Relaxed point defects in Sc10HgRuRhCuPd6 (P4mm)

Each is one defect in a periodic cell, named by the atoms that it adds and removes. Nearby atoms may have rearranged, and its site needn't be the most stable one. Unless it was free, the lattice is the bulk crystal's, which may come from another functional.

One interstitial H atom (Cu4HHg4Pd24Rh4Ru4Sc40), relaxed in r2SCAN with the lattice free:
81
Lattice="9.3329 0 0 0 9.3329 0 -4.6664 -4.6664 16.3958" pbc="T T T"
Ru 2.338 2.336 1.49
Ru 7.005 2.336 1.644
Ru 2.338 7.002 1.644
Ru 7.005 7.002 1.602
Hg 0.02 0.018 1.68
Hg 4.656 0.018 1.68
Hg 0.02 4.654 1.68
Hg 4.656 4.654 1.68
H 2.338 2.336 3.242
Sc 2.338 -0.021 3.374
Sc 7.005 -0.003 3.351
Sc -0.019 2.336 3.374
Sc 4.696 2.336 3.374
Sc 2.338 4.693 3.374
Sc 7.005 4.675 3.351
Sc 0 7.002 3.351
Sc 4.677 7.002 3.351
Cu 7.005 2.336 4.876
Cu 2.338 7.002 4.876
Cu 7.005 7.002 4.88
Rh 0.012 0.01 4.979
Rh 4.664 0.01 4.979
Rh 0.012 4.662 4.979
Rh 4.664 4.662 4.979
Cu 2.338 2.336 5.095
Sc 2.338 -0.018 6.539
Sc 7.005 0.001 6.514
Sc -0.016 2.336 6.539
Sc 4.692 2.336 6.539
Sc 2.338 4.69 6.539
Sc 7.005 4.671 6.514
Sc 0.003 7.002 6.514
Sc 4.673 7.002 6.514
Pd -2.328 -2.33 8.192
Pd 2.338 -2.33 8.207
Pd -0.001 -0.004 8.189
Pd 4.678 -0.004 8.189
Pd -2.328 2.336 8.207
Pd 2.338 2.336 8.189
Pd -0.001 4.676 8.189
Pd 4.678 4.676 8.189
Sc 0.002 -2.33 9.807
Sc 4.675 -2.33 9.807
Sc -2.328 0 9.807
Sc 2.338 0.003 9.812
Sc 0.005 2.336 9.812
Sc 4.671 2.336 9.812
Sc -2.328 4.672 9.807
Sc 2.338 4.669 9.812
Pd 0.006 0.004 11.413
Pd 4.671 0.004 11.413
Pd 0.006 4.668 11.413
Pd 4.671 4.668 11.413
Pd -2.328 -2.33 11.496
Pd 2.338 -2.33 11.465
Pd -2.328 2.336 11.465
Pd 2.338 2.336 11.465
Sc 0.005 -2.33 13.071
Sc 4.671 -2.33 13.071
Sc -2.328 0.003 13.071
Sc 2.338 0.001 13.076
Sc 0.003 2.336 13.076
Sc 4.673 2.336 13.076
Sc -2.328 4.669 13.071
Sc 2.338 4.671 13.076
Pd -2.328 -2.33 14.727
Pd 2.338 -2.33 14.713
Pd 0.013 0.011 14.65
Pd 4.663 0.011 14.65
Pd -2.328 2.336 14.713
Pd 2.338 2.336 14.714
Pd 0.013 4.661 14.65
Pd 4.663 4.661 14.65
Sc 0.018 -2.33 16.351
Sc 4.659 -2.33 16.351
Sc -2.328 0.015 16.351
Sc 2.338 0.008 16.377
Sc 0.01 2.336 16.377
Sc 4.666 2.336 16.377
Sc -2.328 4.657 16.351
Sc 2.338 4.664 16.377
